Relaxed structures from a DFT study of Ru on Ti's site at the coherent twin boundary through the cations on (111) in TiN (Fm-3m)

They can include metastable forms and reference structures, such as a clean host or a free molecule. Learned potentials proposed many of the starting structures, and made any amorphous part.

A guest at one site (N126RuTi125), relaxed in r2SCAN:
252
Lattice="8.9782 0 0 -4.4891 7.7754 0 0 0 34.3876" pbc="T T T"
Ti 1.496 0.864 1.139
Ti 4.489 0.866 1.147
Ti 7.482 0.866 1.147
Ti -0.001 3.455 1.147
Ti 2.994 3.455 1.147
Ti 5.985 3.456 1.139
Ti -1.498 6.047 1.147
Ti 1.496 6.048 1.125
Ti 4.491 6.047 1.147
N -0.001 1.728 2.363
N 2.993 1.728 2.363
N 5.985 1.726 2.361
N -1.495 4.32 2.361
N 1.496 4.319 2.361
N 4.488 4.32 2.361
N -2.993 6.911 2.363
N 0 6.912 2.361
N 2.993 6.912 2.361
Ti 0.01 0.006 3.582
Ti 2.982 0.006 3.582
Ti 1.496 2.58 3.582
Ti 4.497 2.596 3.58
Ti 7.474 2.596 3.58
Ti 0.004 5.186 3.586
Ti 2.989 5.186 3.586
Ti 5.985 5.175 3.58
Ti 1.496 7.771 3.586
N 1.496 0.864 4.817
N 4.488 0.865 4.813
N 7.483 0.865 4.813
N 0 3.455 4.813
N 2.993 3.455 4.813
N 5.985 3.456 4.821
N -1.497 6.048 4.813
N 1.496 6.048 4.805
N 4.49 6.048 4.813
Ti -0.003 1.73 6.015
Ti 2.996 1.73 6.015
Ti 5.985 1.734 6.033
Ti -1.501 4.317 6.033
Ti 4.494 4.317 6.033
Ti 1.496 4.356 6.006
Ti -2.993 6.908 6.015
Ti 0.032 6.893 6.006
Ti 2.961 6.893 6.006
N 5.985 0.004 7.228
N -1.483 2.584 7.235
N 1.496 2.596 7.226
N 4.476 2.584 7.235
N -2.993 5.199 7.235
N -0.003 5.182 7.228
N 2.996 5.182 7.228
N -1.493 7.773 7.226
N 4.486 7.773 7.226
Ru 1.496 0.864 8.524
Ti 4.489 0.851 8.524
Ti 7.482 0.851 8.524
Ti 0.011 3.462 8.524
Ti 2.982 3.462 8.524
Ti 5.985 3.456 8.524
Ti 1.496 6.048 8.524
Ti -1.485 6.054 8.524
Ti 4.478 6.054 8.524
N 5.985 0.004 9.82
N -1.483 2.584 9.814
N 1.496 2.596 9.822
N 4.476 2.584 9.814
N -2.993 5.199 9.814
N -0.003 5.182 9.82
N 2.996 5.182 9.82
N -1.493 7.773 9.822
N 4.486 7.773 9.822
Ti -0.003 1.73 11.034
Ti 2.996 1.73 11.034
Ti 5.985 1.734 11.015
Ti -1.501 4.317 11.015
Ti 4.494 4.317 11.015
Ti 1.496 4.356 11.042
Ti -2.993 6.908 11.034
Ti 0.032 6.893 11.042
Ti 2.961 6.893 11.042
N 1.496 0.864 12.232
N 4.488 0.865 12.235
N 7.483 0.865 12.235
N 0 3.455 12.235
N 2.993 3.455 12.235
N 5.985 3.456 12.227
N -1.497 6.048 12.235
N 1.496 6.048 12.243
N 4.49 6.048 12.235
Ti 0.01 0.006 13.467
Ti 2.982 0.006 13.467
Ti 1.496 2.58 13.467
Ti 4.497 2.596 13.468
Ti 7.474 2.596 13.468
Ti 0.004 5.186 13.462
Ti 2.989 5.186 13.462
Ti 5.985 5.175 13.468
Ti 1.496 7.771 13.462
N -0.001 1.728 14.686
N 2.993 1.728 14.686
N 5.985 1.726 14.688
N -1.495 4.32 14.688
N 1.496 4.319 14.688
N 4.488 4.32 14.688
N -2.993 6.911 14.686
N 0 6.912 14.688
N 2.993 6.912 14.688
Ti 1.496 0.864 15.91
Ti 4.489 0.866 15.902
Ti 7.482 0.866 15.902
Ti -0.001 3.455 15.902
Ti 2.994 3.455 15.902
Ti 5.985 3.456 15.909
Ti -1.498 6.047 15.902
Ti 1.496 6.048 15.923
Ti 4.491 6.047 15.902
N 2.994 -0.001 17.126
N 5.985 0.002 17.126
N 8.977 -0.001 17.126
N -1.496 2.592 17.126
N 1.496 2.593 17.126
N 4.489 2.592 17.126
N -2.993 5.183 17.126
N -0.002 5.183 17.126
N 2.994 5.183 17.126
Ti -0.001 1.728 18.348
Ti 2.994 1.728 18.348
Ti 5.985 1.724 18.347
Ti -1.493 4.322 18.347
Ti 1.496 4.319 18.349
Ti 4.486 4.322 18.347
Ti -2.993 6.911 18.348
Ti 0 6.912 18.349
Ti 2.993 6.912 18.349
N 1.496 0.864 19.566
N 4.489 0.864 19.567
N 7.482 0.864 19.567
N 0 3.455 19.567
N 2.993 3.455 19.567
N 5.985 3.456 19.564
N -1.497 6.048 19.567
N 1.496 6.048 19.565
N 4.49 6.048 19.567
Ti 2.994 0 20.781
Ti 5.985 0.001 20.781
Ti 8.977 0 20.781
Ti -1.497 2.592 20.782
Ti 1.496 2.593 20.781
Ti 4.489 2.592 20.782
Ti -2.993 5.183 20.782
Ti -0.001 5.183 20.781
Ti 2.993 5.183 20.781
N 0 1.728 22.016
N 2.993 1.728 22.016
N 5.985 1.728 22.017
N -1.496 4.32 22.017
N 1.496 4.319 22.017
N 4.489 4.32 22.017
N -2.993 6.911 22.016
N 0 6.912 22.017
N 2.993 6.912 22.017
Ti 1.496 0.864 23.235
Ti 4.489 0.864 23.236
Ti 7.482 0.864 23.236
Ti 0 3.456 23.236
Ti 2.993 3.456 23.236
Ti 5.985 3.456 23.233
Ti -1.496 6.047 23.236
Ti 1.496 6.048 23.234
Ti 4.489 6.047 23.236
N 0 0 24.425
N 2.993 0 24.425
N 5.985 0 24.425
N -1.496 2.592 24.425
N 1.496 2.592 24.425
N 4.489 2.592 24.425
N -2.993 5.184 24.425
N 0 5.184 24.425
N 2.993 5.184 24.425
Ti 0 1.728 25.718
Ti 2.993 1.728 25.718
Ti 5.985 1.728 25.718
Ti -1.497 4.32 25.718
Ti 1.496 4.32 25.718
Ti 4.489 4.32 25.718
Ti -2.993 6.912 25.718
Ti 0 6.911 25.718
Ti 2.992 6.911 25.718
N 0 0 27.011
N 2.993 0 27.011
N 5.985 0 27.011
N -1.496 2.592 27.011
N 1.496 2.592 27.011
N 4.489 2.592 27.011
N -2.993 5.184 27.011
N 0 5.184 27.011
N 2.993 5.184 27.011
Ti 1.496 0.864 28.202
Ti 4.489 0.864 28.2
Ti 7.482 0.864 28.2
Ti 0 3.456 28.2
Ti 2.993 3.456 28.2
Ti 5.985 3.456 28.203
Ti -1.496 6.047 28.2
Ti 1.496 6.048 28.202
Ti 4.489 6.047 28.2
N 0 1.728 29.42
N 2.993 1.728 29.42
N 5.985 1.728 29.419
N -1.496 4.32 29.419
N 1.496 4.319 29.419
N 4.489 4.32 29.419
N -2.993 6.911 29.42
N 0 6.912 29.419
N 2.993 6.912 29.419
Ti 2.994 0 30.655
Ti 5.985 0.001 30.655
Ti 8.977 0 30.655
Ti -1.497 2.592 30.654
Ti 1.496 2.593 30.655
Ti 4.489 2.592 30.654
Ti -2.993 5.183 30.654
Ti -0.001 5.183 30.655
Ti 2.993 5.183 30.655
N 1.496 0.864 31.87
N 4.489 0.864 31.869
N 7.482 0.864 31.869
N 0 3.455 31.869
N 2.993 3.455 31.869
N 5.985 3.456 31.872
N -1.497 6.048 31.869
N 1.496 6.048 31.871
N 4.49 6.048 31.869
Ti -0.001 1.728 33.088
Ti 2.994 1.728 33.088
Ti 5.985 1.724 33.089
Ti -1.493 4.322 33.089
Ti 1.496 4.319 33.087
Ti 4.486 4.322 33.089
Ti -2.993 6.911 33.088
Ti 0 6.912 33.087
Ti 2.993 6.912 33.087
N 2.994 -0.001 34.31
N 5.985 0.002 34.31
N 8.977 -0.001 34.31
N -1.496 2.592 34.31
N 1.496 2.593 34.31
N 4.489 2.592 34.31
N -2.993 5.183 34.31
N -0.002 5.183 34.31
N 2.994 5.183 34.31

A guest at one site (N126RuTi125), relaxed in r2SCAN:
252
Lattice="8.9782 0 0 -4.4891 7.7754 0 0 0 34.3876" pbc="T T T"
Ti 1.496 0.864 1.144
Ti 5.985 3.461 1.142
Ti 1.496 6.051 1.132
Ti 4.489 0.866 1.153
Ti 7.482 0.866 1.153
Ti -0.002 3.458 1.154
Ti 2.995 3.458 1.154
Ti -1.499 6.05 1.152
Ti 4.491 6.05 1.152
N 0.002 1.728 2.369
N 2.991 1.728 2.369
N 5.985 1.73 2.362
N -1.497 4.32 2.367
N 1.496 4.317 2.362
N 4.489 4.32 2.367
N -2.993 6.912 2.372
N -0.004 6.915 2.363
N 2.996 6.915 2.363
Ti 0.008 0.006 3.594
Ti 2.984 0.006 3.594
Ti 1.496 2.582 3.591
Ti 4.497 2.589 3.584
Ti 7.474 2.589 3.584
Ti 0.009 5.188 3.572
Ti 2.983 5.188 3.572
Ti 5.985 5.171 3.581
Ti 1.496 7.768 3.574
N 1.496 0.857 4.838
N 4.483 0.869 4.816
N 7.488 0.869 4.816
N -0.001 3.454 4.812
N 2.993 3.454 4.812
N 5.985 3.455 4.819
N -1.506 6.046 4.822
N 4.499 6.046 4.822
N 1.496 6.064 4.793
Ti 5.985 1.728 6.02
Ti -1.497 4.305 6.034
Ti 4.49 4.305 6.034
Ti 1.496 4.354 6.01
Ti 0.018 6.903 6.015
Ti 2.975 6.903 6.015
Ti 0.026 1.736 6.066
Ti 2.967 1.736 6.066
Ti -2.993 6.92 6.087
N -1.481 2.581 7.236
N 4.474 2.581 7.236
N 1.496 2.695 7.189
N 0 5.184 7.223
N 2.992 5.184 7.223
N 5.985 5.152 7.22
N -1.41 7.76 7.207
N 1.496 7.774 7.228
N 4.403 7.76 7.207
Ru 1.496 0.329 8.524
Ti 4.526 0.851 8.524
Ti 7.445 0.851 8.524
Ti 5.985 3.429 8.524
Ti 0.042 3.459 8.524
Ti 2.951 3.459 8.524
Ti -1.472 6.01 8.524
Ti 1.496 6.032 8.524
Ti 4.464 6.01 8.524
N -1.481 2.581 9.812
N 4.474 2.581 9.812
N 0 5.184 9.825
N 2.992 5.184 9.825
N 5.985 5.152 9.828
N -1.41 7.76 9.841
N 1.496 7.774 9.82
N 4.403 7.76 9.841
N 1.496 2.695 9.859
Ti 0.026 1.736 10.982
Ti 2.967 1.736 10.982
Ti 5.985 1.728 11.028
Ti -1.497 4.305 11.014
Ti 4.49 4.305 11.014
Ti 1.496 4.354 11.038
Ti -2.993 6.92 10.961
Ti 0.018 6.903 11.033
Ti 2.975 6.903 11.033
N 1.496 0.857 12.21
N 4.483 0.869 12.232
N 7.488 0.869 12.232
N -0.001 3.454 12.236
N 2.993 3.454 12.236
N 5.985 3.455 12.229
N -1.506 6.046 12.226
N 4.499 6.046 12.226
N 1.496 6.064 12.255
Ti 0.008 0.006 13.454
Ti 2.984 0.006 13.454
Ti 1.496 2.582 13.457
Ti 4.497 2.589 13.464
Ti 7.474 2.589 13.464
Ti 0.009 5.188 13.476
Ti 2.983 5.188 13.476
Ti 5.985 5.171 13.468
Ti 1.496 7.768 13.474
N 0.002 1.728 14.679
N 2.991 1.728 14.679
N 5.985 1.73 14.686
N -1.497 4.32 14.681
N 1.496 4.317 14.686
N 4.489 4.32 14.681
N -2.993 6.912 14.676
N -0.004 6.915 14.685
N 2.996 6.915 14.685
Ti 1.496 0.864 15.904
Ti 4.489 0.866 15.895
Ti 7.482 0.866 15.895
Ti -0.002 3.458 15.894
Ti 2.995 3.458 15.894
Ti 5.985 3.461 15.906
Ti -1.499 6.05 15.896
Ti 4.491 6.05 15.896
Ti 1.496 6.051 15.916
N -0.001 0.001 17.122
N 2.994 0.001 17.122
N 5.985 0.003 17.124
N -1.495 2.592 17.123
N 1.496 2.594 17.121
N 4.488 2.592 17.123
N -2.993 5.186 17.123
N -0.001 5.184 17.123
N 2.994 5.184 17.123
Ti 0 1.728 18.348
Ti 2.993 1.728 18.348
Ti 5.985 1.727 18.346
Ti -1.494 4.321 18.345
Ti 1.496 4.318 18.348
Ti 4.486 4.321 18.345
Ti -2.993 6.911 18.345
Ti -0.002 6.912 18.347
Ti 2.994 6.912 18.347
N 1.496 0.864 19.563
N 4.489 0.865 19.564
N 7.482 0.865 19.564
N -0.001 3.457 19.564
N 2.993 3.457 19.564
N 5.985 3.457 19.562
N -1.497 6.049 19.564
N 1.496 6.049 19.562
N 4.489 6.049 19.564
Ti 0 0.002 20.778
Ti 2.993 0.002 20.778
Ti 5.985 0.001 20.779
Ti -1.496 2.593 20.778
Ti 1.496 2.593 20.777
Ti 4.489 2.593 20.778
Ti -2.993 5.185 20.778
Ti 0 5.185 20.779
Ti 2.993 5.185 20.779
N 0 1.729 22.015
N 2.992 1.729 22.015
N 5.985 1.729 22.015
N -1.496 4.321 22.015
N 1.496 4.32 22.016
N 4.489 4.321 22.015
N -2.993 6.912 22.015
N -0.001 6.912 22.015
N 2.993 6.912 22.015
Ti 1.496 0.864 23.234
Ti 4.489 0.864 23.235
Ti 7.481 0.864 23.235
Ti -0.001 3.457 23.235
Ti 2.993 3.457 23.235
Ti 5.985 3.457 23.233
Ti -1.496 6.048 23.235
Ti 1.496 6.049 23.234
Ti 4.489 6.048 23.235
N 0 0.001 24.424
N 2.993 0.001 24.424
N 5.985 0.001 24.424
N -1.496 2.593 24.424
N 1.496 2.593 24.424
N 4.489 2.593 24.424
N -2.993 5.185 24.424
N 0 5.184 24.424
N 2.993 5.184 24.424
Ti 0 1.729 25.718
Ti 2.993 1.729 25.718
Ti 5.985 1.729 25.718
Ti -1.497 4.32 25.718
Ti 1.496 4.321 25.718
Ti 4.489 4.32 25.718
Ti -2.993 6.913 25.718
Ti 0 6.913 25.718
Ti 2.993 6.913 25.718
N 0 0.001 27.012
N 2.993 0.001 27.012
N 5.985 0.001 27.011
N -1.496 2.593 27.012
N 1.496 2.593 27.012
N 4.489 2.593 27.012
N -2.993 5.185 27.012
N 0 5.184 27.012
N 2.993 5.184 27.012
Ti 1.496 0.864 28.201
Ti 4.489 0.864 28.201
Ti 7.481 0.864 28.201
Ti -0.001 3.457 28.2
Ti 2.993 3.457 28.2
Ti 5.985 3.457 28.203
Ti -1.496 6.048 28.2
Ti 1.496 6.049 28.201
Ti 4.489 6.048 28.2
N 0 1.729 29.42
N 2.992 1.729 29.42
N 5.985 1.729 29.42
N -1.496 4.321 29.42
N 1.496 4.32 29.42
N 4.489 4.321 29.42
N -2.993 6.912 29.421
N -0.001 6.912 29.421
N 2.993 6.912 29.421
Ti 0 0.002 30.658
Ti 2.993 0.002 30.658
Ti 5.985 0.001 30.657
Ti -1.496 2.593 30.658
Ti 1.496 2.593 30.659
Ti 4.489 2.593 30.658
Ti -2.993 5.185 30.657
Ti 0 5.185 30.656
Ti 2.993 5.185 30.656
N 1.496 0.864 31.873
N 4.489 0.865 31.872
N 7.482 0.865 31.872
N -0.001 3.457 31.872
N 2.993 3.457 31.872
N 5.985 3.457 31.874
N -1.497 6.049 31.871
N 1.496 6.049 31.874
N 4.489 6.049 31.871
Ti 0 1.728 33.088
Ti 2.993 1.728 33.088
Ti 5.985 1.727 33.09
Ti -1.494 4.321 33.091
Ti 1.496 4.318 33.088
Ti 4.486 4.321 33.091
Ti -2.993 6.911 33.091
Ti -0.002 6.912 33.088
Ti 2.994 6.912 33.088
N -0.001 0.001 34.313
N 2.994 0.001 34.313
N 5.985 0.003 34.312
N -1.495 2.592 34.313
N 1.496 2.594 34.314
N 4.488 2.592 34.313
N -2.993 5.186 34.312
N -0.001 5.184 34.313
N 2.994 5.184 34.313

A guest at one site (N126RuTi125), relaxed in r2SCAN:
252
Lattice="8.9782 0 0 -4.4891 7.7754 0 0 0 34.3876" pbc="T T T"
Ti -0.01 3.464 1.146
Ti 5.993 3.464 1.146
Ti -1.498 6.04 1.146
Ti 1.504 0.872 1.155
Ti 4.478 0.872 1.155
Ti 7.48 0.859 1.157
Ti 2.991 3.448 1.155
Ti 1.502 6.054 1.157
Ti 4.481 6.054 1.157
N 2.991 6.914 2.349
N 0.006 1.737 2.375
N 2.991 1.731 2.385
N 5.977 1.737 2.375
N -1.498 4.322 2.376
N 1.493 4.313 2.375
N 4.49 4.313 2.375
N -2.985 6.917 2.375
N -0.01 6.917 2.375
Ti 2.991 5.234 3.545
Ti 1.537 7.754 3.545
Ti 4.446 7.754 3.545
Ti 2.991 0.013 3.606
Ti -1.498 2.596 3.595
Ti 1.503 2.59 3.606
Ti 4.479 2.59 3.606
Ti -2.993 5.186 3.595
Ti -0.003 5.186 3.595
N 1.434 0.831 4.785
N 4.549 0.831 4.785
N 7.481 0.87 4.829
N 0.005 3.455 4.833
N 2.992 3.529 4.785
N 5.978 3.455 4.833
N 1.492 6.049 4.828
N 4.491 6.049 4.829
N -1.498 6.057 4.833
Ru 2.992 1.731 5.907
Ti -1.498 4.323 6.048
Ti 2.992 6.914 6.036
Ti 0.019 1.732 6.057
Ti 5.964 1.732 6.057
Ti 1.504 4.304 6.057
Ti 4.479 4.305 6.057
Ti -2.983 6.931 6.057
Ti -0.012 6.931 6.057
N 0.003 0.005 7.239
N 2.992 0.024 7.236
N 5.98 0.005 7.239
N 1.513 2.584 7.236
N 4.47 2.584 7.236
N 7.481 2.584 7.229
N 0.008 5.192 7.229
N 2.992 5.182 7.239
N 5.975 5.192 7.229
Ti 1.499 0.869 8.538
Ti 4.484 0.869 8.537
Ti 7.481 0.861 8.525
Ti 2.992 3.454 8.537
Ti 1.5 6.053 8.525
Ti 4.483 6.053 8.525
Ti -0.021 3.47 8.552
Ti 6.005 3.47 8.552
Ti -1.498 6.027 8.552
N 0 0.004 9.829
N 5.983 0.004 9.829
N -1.498 2.599 9.826
N 1.487 2.6 9.821
N 4.496 2.6 9.821
N -2.991 5.185 9.826
N -0.004 5.185 9.826
N 2.992 5.185 9.829
N -1.498 7.769 9.821
Ti -0.001 1.732 11.003
Ti 2.992 1.731 11.01
Ti 5.985 1.732 11.003
Ti -1.497 4.323 11.041
Ti 1.494 4.322 11.003
Ti 4.489 4.322 11.003
Ti -2.993 6.914 11.003
Ti -0.002 6.914 11.003
Ti 2.992 6.914 11.025
N 1.494 0.866 12.232
N 4.489 0.866 12.232
N 7.481 0.868 12.233
N 0.001 3.457 12.235
N 2.992 3.46 12.232
N 5.982 3.457 12.235
N -1.498 6.053 12.235
N 1.494 6.05 12.233
N 4.489 6.05 12.233
Ti 0 0.004 13.473
Ti 5.983 0.004 13.473
Ti 1.491 2.597 13.472
Ti 4.492 2.597 13.472
Ti 7.481 2.589 13.475
Ti 0.004 5.19 13.475
Ti 2.992 5.185 13.473
Ti 5.979 5.19 13.475
Ti -1.498 7.774 13.472
N 0 1.731 14.687
N 2.992 1.731 14.682
N 5.983 1.731 14.687
N -1.498 4.323 14.684
N 1.495 4.322 14.687
N 4.488 4.322 14.687
N -2.994 6.915 14.687
N -0.002 6.915 14.687
N 2.992 6.914 14.683
Ti 1.495 0.867 15.899
Ti 4.487 0.867 15.899
Ti 7.481 0.868 15.9
Ti -0.001 3.459 15.903
Ti 2.991 3.458 15.899
Ti 5.984 3.459 15.903
Ti -1.498 6.051 15.903
Ti 1.495 6.05 15.9
Ti 4.488 6.05 15.9
N -0.002 0.003 17.126
N 2.991 0.004 17.126
N 5.985 0.003 17.126
N -1.498 2.595 17.126
N 1.496 2.594 17.126
N 4.487 2.594 17.126
N -2.994 5.186 17.126
N -0.002 5.186 17.126
N 2.991 5.187 17.126
Ti -0.001 1.731 18.351
Ti 2.991 1.731 18.351
Ti 5.984 1.731 18.351
Ti -1.498 4.323 18.351
Ti 1.495 4.323 18.351
Ti 4.488 4.323 18.351
Ti -2.994 6.914 18.351
Ti -0.001 6.914 18.351
Ti 2.991 6.914 18.354
N 1.495 0.867 19.567
N 4.488 0.867 19.567
N 7.48 0.867 19.567
N -0.002 3.459 19.567
N 2.991 3.459 19.567
N 5.984 3.459 19.567
N -1.498 6.05 19.567
N 1.495 6.05 19.567
N 4.488 6.05 19.567
Ti -0.002 0.003 20.78
Ti 2.991 0.004 20.78
Ti 5.984 0.003 20.78
Ti -1.498 2.594 20.781
Ti 1.496 2.594 20.78
Ti 4.487 2.594 20.78
Ti -2.995 5.187 20.781
Ti -0.001 5.187 20.781
Ti 2.991 5.187 20.78
N -0.002 1.731 22.019
N 2.991 1.731 22.019
N 5.984 1.731 22.019
N -1.498 4.323 22.019
N 1.495 4.323 22.019
N 4.488 4.323 22.019
N -2.994 6.914 22.019
N -0.002 6.914 22.019
N 2.991 6.914 22.019
Ti 1.495 0.867 23.239
Ti 4.487 0.867 23.239
Ti 7.48 0.867 23.239
Ti -0.002 3.459 23.239
Ti 2.991 3.458 23.239
Ti 5.984 3.459 23.239
Ti -1.498 6.05 23.239
Ti 1.495 6.051 23.239
Ti 4.487 6.051 23.239
N -0.002 0.003 24.427
N 2.991 0.003 24.427
N 5.984 0.003 24.427
N -1.498 2.595 24.427
N 1.495 2.595 24.427
N 4.488 2.595 24.427
N -2.994 5.186 24.427
N -0.002 5.186 24.427
N 2.991 5.187 24.427
Ti -0.001 1.731 25.721
Ti 2.991 1.731 25.721
Ti 5.983 1.731 25.721
Ti -1.498 4.323 25.722
Ti 1.495 4.322 25.721
Ti 4.487 4.322 25.721
Ti -2.994 6.915 25.721
Ti -0.003 6.915 25.721
Ti 2.991 6.914 25.722
N -0.002 0.003 27.015
N 2.991 0.003 27.015
N 5.984 0.003 27.015
N -1.498 2.594 27.015
N 1.495 2.594 27.015
N 4.487 2.594 27.015
N -2.995 5.187 27.015
N -0.001 5.187 27.015
N 2.991 5.186 27.015
Ti 1.494 0.866 28.206
Ti 4.488 0.866 28.206
Ti 7.48 0.867 28.203
Ti 0 3.457 28.202
Ti 2.991 3.46 28.206
Ti 5.982 3.457 28.201
Ti -1.498 6.053 28.201
Ti 1.495 6.05 28.203
Ti 4.487 6.05 28.203
N -0.002 1.732 29.423
N 2.991 1.731 29.422
N 5.984 1.732 29.423
N -1.498 4.322 29.425
N 1.493 4.322 29.423
N 4.489 4.322 29.423
N -2.993 6.913 29.423
N -0.003 6.913 29.423
N 2.991 6.914 29.425
Ti 0 0.004 30.659
Ti 2.991 0.005 30.662
Ti 5.983 0.004 30.659
Ti 1.497 2.593 30.662
Ti 4.485 2.593 30.662
Ti 7.48 2.588 30.665
Ti 0.004 5.19 30.665
Ti 2.991 5.185 30.659
Ti 5.978 5.19 30.665
N 1.493 0.866 31.877
N 4.49 0.866 31.877
N 7.48 0.868 31.877
N -0.002 3.459 31.873
N 2.991 3.461 31.877
N 5.984 3.459 31.873
N -1.498 6.05 31.873
N 1.493 6.05 31.877
N 4.489 6.05 31.877
Ti 0 1.737 33.094
Ti 2.991 1.731 33.092
Ti 5.982 1.737 33.094
Ti -1.498 4.322 33.086
Ti 1.491 4.318 33.094
Ti 4.492 4.318 33.094
Ti -2.988 6.913 33.094
Ti -0.008 6.913 33.094
Ti 2.991 6.914 33.069
N -0.001 0.003 34.311
N 2.991 0.002 34.319
N 5.984 0.003 34.311
N 1.494 2.595 34.319
N 4.488 2.595 34.319
N 7.48 2.591 34.316
N 0.002 5.188 34.316
N 2.991 5.186 34.311
N 5.981 5.188 34.316
